Relaxed surfaces of NiZnAl4 (I4/mcm)

Miller indices refer to the conventional cell with roughly a = 6.2 Å, c = 9.7 Å. A slab's termination, or an adsorbate's site, needn't be the most stable one. Unless it was free, the lattice is the bulk crystal's, which may come from another functional.

A (001) slab (24 Al, 6 Ni and 6 Zn atoms), relaxed in r2SCAN:
36
Lattice="6.0726 0 0 0 6.0726 0 0 0 28.6616" pbc="T T F"
Zn 0 0 7.172
Al 2.146 0.987 8.406
Al 5.086 2.146 8.406
Al 0.987 3.927 8.406
Al 3.927 5.086 8.406
Ni 3.036 3.036 9.423
Ni 0 0 9.542
Al 4.001 0.956 10.494
Al 0.956 2.072 10.494
Al 5.117 4.001 10.494
Al 2.072 5.117 10.494
Zn 0 0 11.932
Zn 3.036 3.036 11.876
Al 3.99 0.963 13.285
Al 0.963 2.083 13.285
Al 5.11 3.99 13.285
Al 2.083 5.11 13.285
Ni 0 0 14.331
Ni 3.036 3.036 14.331
Al 2.083 0.963 15.377
Al 5.11 2.083 15.377
Al 0.963 3.99 15.377
Al 3.99 5.11 15.377
Zn 0 0 16.729
Zn 3.036 3.036 16.785
Al 2.072 0.956 18.167
Al 5.117 2.072 18.167
Al 0.956 4.001 18.167
Al 4.001 5.117 18.167
Ni 0 0 19.12
Ni 3.036 3.036 19.238
Al 3.927 0.987 20.256
Al 0.987 2.146 20.256
Al 5.086 3.927 20.256
Al 2.146 5.086 20.256
Zn 0 0 21.49

A (114) slab (40 Al, 10 Ni and 10 Zn atoms), relaxed in r2SCAN:
60
Lattice="8.5879 0 0 4.294 9.8844 0 0 0 25.0947" pbc="T T F"
Al 6.441 5.134 7.239
Al 2.147 3.808 7.928
Al 5.007 7.305 8.076
Al 7.875 7.305 8.076
Zn 4.313 9.76 8.292
Zn 8.568 9.76 8.292
Al 5.077 2.635 8.394
Al 7.804 2.635 8.394
Ni 4.287 4.975 8.371
Ni 8.594 4.975 8.371
Al 10.735 6.283 8.73
Al 2.147 1.439 9.019
Al 6.441 4.761 9.778
Al 10.735 9.86 9.865
Al 3.513 3.599 10.304
Al 9.369 3.599 10.304
Ni 4.294 1.208 10.379
Ni 8.588 1.208 10.379
Zn 4.262 6.168 10.447
Zn 8.62 6.168 10.447
Al 5.103 8.711 10.581
Al 7.779 8.711 10.581
Al 6.441 2.367 10.966
Al 10.735 7.563 11.238
Al 2.147 1.081 11.656
Al 6.441 6.153 12.076
Al 9.387 9.767 12.369
Al 12.083 9.767 12.369
Zn 4.294 2.423 12.547
Zn 8.588 2.423 12.547
Ni 4.281 7.365 12.547
Ni 8.601 7.365 12.547
Al 3.495 4.963 12.726
Al 9.387 4.963 12.726
Al 6.441 8.578 13.019
Al 6.441 3.765 13.439
Al 10.735 7.168 13.857
Al 2.147 2.479 14.129
Al 5.103 6.019 14.514
Al 7.779 6.019 14.514
Zn 4.262 8.562 14.647
Zn 8.62 8.562 14.647
Ni 4.294 3.638 14.716
Ni 8.588 3.638 14.716
Al 5.075 1.247 14.79
Al 7.807 1.247 14.79
Al 2.147 4.871 15.23
Al 2.147 0.085 15.317
Al 6.441 3.407 16.075
Al 10.735 8.448 16.364
Al 3.51 2.211 16.701
Al 9.371 2.211 16.701
Ni 4.287 9.755 16.724
Ni 8.594 9.755 16.724
Zn 4.313 4.97 16.803
Zn 8.568 4.97 16.803
Al 5.007 7.426 17.018
Al 7.875 7.426 17.018
Al 6.441 1.038 17.167
Al 6.441 9.597 17.856
